Relaxed point defects in Sc2W3O12 (Pbcn)

Each is one defect in a periodic cell, named by the atoms that it adds and removes. Nearby atoms may have rearranged, and its site needn't be the most stable one. Unless it was free, the lattice is the bulk crystal's, which may come from another functional.

One W vacancy (O96Sc16W23, net moment 2 μB), relaxed in r2SCAN:
135
Lattice="0 9.6213 9.7176 0 0 -19.4351 -13.3645 -19.2426 -9.7176" pbc="T T T"
O -11.134 -15.776 -27.167
W -11.419 -15.503 -25.439
O -12.958 -16.249 -24.986
O -11.073 -13.245 -22.191
O -5.489 -5.64 -21.058
W -8.624 -8.632 -20.578
O -12.667 -18.059 -20.521
W -11.427 -13.549 -20.448
O -8.635 -10.379 -20.254
O -11.475 -15.278 -20.187
O -7.044 -7.964 -20.158
O -12.997 -12.826 -20.056
Sc -5.091 -7.234 -19.763
O -9.868 -7.829 -19.596
O -10.167 -12.802 -19.447
Sc -11.963 -16.954 -18.823
O -5.913 -6.083 -18.226
O -12.165 -8.828 -17.827
O -12.791 -17.995 -17.402
O -11.053 -15.66 -17.407
O -8.944 -10.97 -17.371
W -6.726 -5.049 -17.035
O -4.421 -1.349 -16.64
O -5.522 -4.029 -16.226
O -1.199 0.793 -16.184
O -12.546 -10.863 -15.807
O -7.563 -6.045 -15.836
W -11.354 -15.329 -15.693
W -8.617 -10.624 -15.659
O -11.269 -13.569 -15.426
O -8.446 -8.875 -15.437
O -7.076 -1.73 -15.301
O -12.964 -15.86 -15.225
Sc -5.082 -2.424 -14.961
Sc -1.578 2.393 -14.87
O -10.131 -6.597 -14.743
O -9.923 -11.206 -14.609
O -3.198 -3.181 -14.565
O -3.497 1.793 -14.416
Sc -11.799 -11.984 -14.221
Sc -8.209 -7.202 -14.221
O -6.201 -7.806 -13.963
O -4.73 -0.757 -13.758
O -1.777 4.154 -13.765
W -4.74 0.989 -13.433
O -5.829 -3.495 -13.326
O -0.918 1.29 -13.222
O -7.857 -5.542 -12.982
O -12.311 -10.421 -12.879
O -11.198 -13.047 -12.508
O -8.954 -8.198 -12.525
W -13.244 -19.012 -12.256
W -6.682 -4.51 -12.147
W -0.121 0.23 -12.038
O -4.439 1.268 -11.708
O -5.507 -5.542 -11.312
O -1.332 -0.821 -11.248
O -7.535 -3.495 -10.968
W -11.501 -13.34 -10.79
W -8.686 -8.591 -10.807
O -8.498 -10.353 -10.658
O -11.588 -15.088 -10.529
O -13.044 -12.578 -10.315
O -7.164 -7.806 -10.33
Sc -5.156 -7.202 -10.073
Sc -1.565 7.258 -10.073
O -10.188 -12.65 -9.825
O -10.023 -8.065 -9.771
O -3.222 3.086 -9.612
Sc -11.787 -16.85 -9.424
O -3.397 -1.757 -9.414
Sc -8.283 -2.424 -9.333
O -0.4 3.382 -9.069
O -6.289 -1.73 -8.993
O -2.095 5.674 -8.868
O -4.794 0.73 -8.819
W -2.011 3.914 -8.601
O -5.802 -6.045 -8.458
W -4.746 -1.01 -8.512
O -0.818 8.38 -8.487
O -7.842 -4.029 -8.068
O -8.854 -10.873 -7.801
W -6.638 -5.049 -7.259
W 0 9.395 -7.288
O -12.796 -11.262 -7.088
O -0.573 1.248 -6.892
O -2.311 3.583 -6.887
O -4.511 -1.251 -6.775
O -5.449 -3.999 -6.462
W -8.619 -10.631 -6.065
O -7.451 -6.083 -6.068
O -8.571 -8.891 -5.757
O -11.501 -13.75 -5.695
O -7.103 -1.799 -5.487
Sc -1.402 2.288 -5.471
O -9.968 -11.378 -5.162
Sc -5.12 -2.398 -5.132
O -10.143 -6.536 -4.964
O -3.177 -3.029 -4.752
O -3.341 1.556 -4.805
Sc -8.274 -7.234 -4.531
Sc -11.645 -12.199 -4.339
O -0.368 6.417 -4.238
O -6.321 -7.964 -4.136
O -1.89 3.964 -4.107
O -4.866 -0.731 -3.919
W -4.678 1.03 -3.769
O -0.697 1.183 -3.773
W -1.937 5.693 -3.846
O -5.831 -3.595 -3.605
O -12.033 -10.443 -3.328
O -7.875 -5.64 -3.236
O -8.925 -8.354 -2.869
W -6.682 -4.61 -2.429
O -4.411 1.423 -2.052
O -2.292 5.998 -2.103
O -1.053 -0.8 -1.697
O -12.446 -8.332 -1.354
O -7.533 -3.595 -1.254
Sc -1.72 7.044 -0.52
O -3.442 -1.585 0.033
O -3.234 3.024 0.167
Sc -8.244 -2.398 0.273
O -6.261 -1.799 0.628
O -0.407 2.994 0.692
O -1.863 5.493 0.836
O -4.919 0.746 0.86
W -4.747 -1.003 1.082
W -1.945 3.74 1.145
O -7.915 -3.999 1.604
O -0.569 7.98 2.23
O -2.23 3.467 2.873
O -0.32 6.664 5.456
W -1.864 5.903 5.931
O -2.166 6.196 7.649
